Relaxed structures from a DFT study of the etch step Cl2(g) → Cl (on 1 Al) + Cl (on 1 O) (Cl2 breaking its Cl-Cl bond) on bare α-Al2O3(0001)

They can include metastable forms and reference structures, such as a clean host or a free molecule. Learned potentials proposed many of the starting structures, and made any amorphous part.

A slab (Al56Cl2O84), relaxed in r2SCAN+rVV10 with the first 35 atoms held:
142
Lattice="12.5758 0 0 -6.2879 10.891 0 0 0 25" pbc="T T F"
Al 0.001 0 6
Al 8.085 1.556 6
Al 3.594 3.112 6
Al -0.897 4.668 6
Al 7.187 6.224 6
Al 2.696 7.78 6
Al -1.796 9.335 6
O 11.002 0.59 6.137
O 1.299 1.069 6.137
O 3.871 1.453 6.137
O 6.511 2.146 6.137
O 9.383 2.625 6.137
O -0.621 3.009 6.137
O 2.019 3.702 6.137
O 4.892 4.181 6.137
O 7.464 4.565 6.137
O -2.472 5.258 6.137
O 0.401 5.737 6.137
O 2.972 6.121 6.137
O 5.612 6.814 6.137
O -4.091 7.293 6.137
O -1.519 7.677 6.137
O 1.121 8.369 6.137
O 3.994 8.848 6.137
O 6.565 9.233 6.137
O -3.37 9.925 6.137
O -0.498 10.404 6.137
O 2.074 10.789 6.137
Al 5.391 1.038 7.002
Al 0.899 2.594 7.002
Al 8.984 4.149 7.002
Al 4.492 5.705 7.002
Al 0.001 7.261 7.002
Al -4.491 8.817 7.002
Al 3.594 10.373 7.002
Al 2.696 0.519 7.284
Al 10.779 2.075 7.283
Al 6.29 3.631 7.284
Al 1.798 5.187 7.283
Al -2.695 6.742 7.284
Al 5.39 8.298 7.284
Al 0.899 9.854 7.283
O 4.277 0.063 8.281
O 6.793 0.561 8.281
O 9.595 0.931 8.278
O -0.214 1.618 8.283
O 2.3 2.118 8.282
O 5.103 2.49 8.281
O 7.87 3.174 8.28
O 10.386 3.672 8.279
O 0.611 4.045 8.281
O 3.377 4.729 8.282
O 5.89 5.23 8.278
O 8.697 5.602 8.281
O -1.111 6.288 8.279
O 1.402 6.785 8.281
O 4.203 7.157 8.281
O 6.972 7.841 8.282
O -3.089 8.341 8.282
O -0.287 8.714 8.282
O 2.48 9.396 8.281
O 4.996 9.895 8.281
O -4.778 10.27 8.282
Al 8.088 1.557 9.174
Al 3.596 3.112 9.177
Al -0.901 4.671 9.166
Al 7.186 6.221 9.174
Al 2.695 7.779 9.177
Al -1.795 9.336 9.177
Al -6.287 10.889 9.176
Al 5.393 1.039 9.584
Al 0.9 2.594 9.579
Al 8.981 4.151 9.6
Al 4.492 5.706 9.583
Al 0.001 7.264 9.583
Al -4.49 8.815 9.584
Al 3.591 10.369 9.58
O 8.376 0.104 10.48
O 11.175 0.474 10.474
O 1.114 0.98 10.483
O 3.883 1.661 10.477
O 6.687 2.036 10.477
O 9.202 2.522 10.465
O -0.612 3.215 10.478
O 2.188 3.588 10.483
O 4.706 4.089 10.479
O 7.464 4.78 10.465
O -2.288 5.148 10.47
O 0.219 5.644 10.476
O 2.983 6.328 10.479
O 5.783 6.703 10.478
O 8.302 7.199 10.479
O -1.507 7.882 10.481
O 1.294 8.257 10.479
O 3.809 8.755 10.479
O 6.578 9.441 10.479
O -3.197 9.812 10.479
O -0.681 10.312 10.478
Al 10.774 2.065 11.448
Al 2.7 0.519 11.476
Al 6.298 3.636 11.473
Al 1.799 5.189 11.477
Al -2.699 6.734 11.48
Al 5.391 8.297 11.476
Al 0.9 9.859 11.476
Al -0.895 4.683 11.736
Al 0.001 0.001 11.76
Al 8.089 1.571 11.755
Al 3.6 3.113 11.758
Al 7.19 6.219 11.754
Al 2.695 7.782 11.758
Al -1.795 9.334 11.758
O 6.971 0.455 12.621
O 9.609 1.149 12.621
O -0.407 1.535 12.617
O 2.479 2.004 12.622
O 5.119 2.698 12.621
O 7.692 3.094 12.614
O -2.044 3.573 12.591
O 0.611 4.253 12.622
O 3.193 4.637 12.623
O 6.068 5.117 12.626
O 8.704 5.8 12.621
O -1.298 6.189 12.627
O 1.573 6.672 12.623
O 4.214 7.365 12.624
O 6.788 7.747 12.62
O -2.916 8.225 12.624
O -0.275 8.922 12.625
O 2.295 9.306 12.624
O 5.167 9.786 12.622
O -4.767 10.477 12.624
O -2.192 10.86 12.622
Al 0.903 2.594 12.729
Al 5.394 1.039 12.763
Al 4.492 5.706 12.761
Al -0.002 7.263 12.764
Al -4.491 8.816 12.762
Al 3.591 10.378 12.756
Al 8.956 4.163 12.972
Cl 10.116 3.649 14.963
Cl 9.265 3.941 16.825
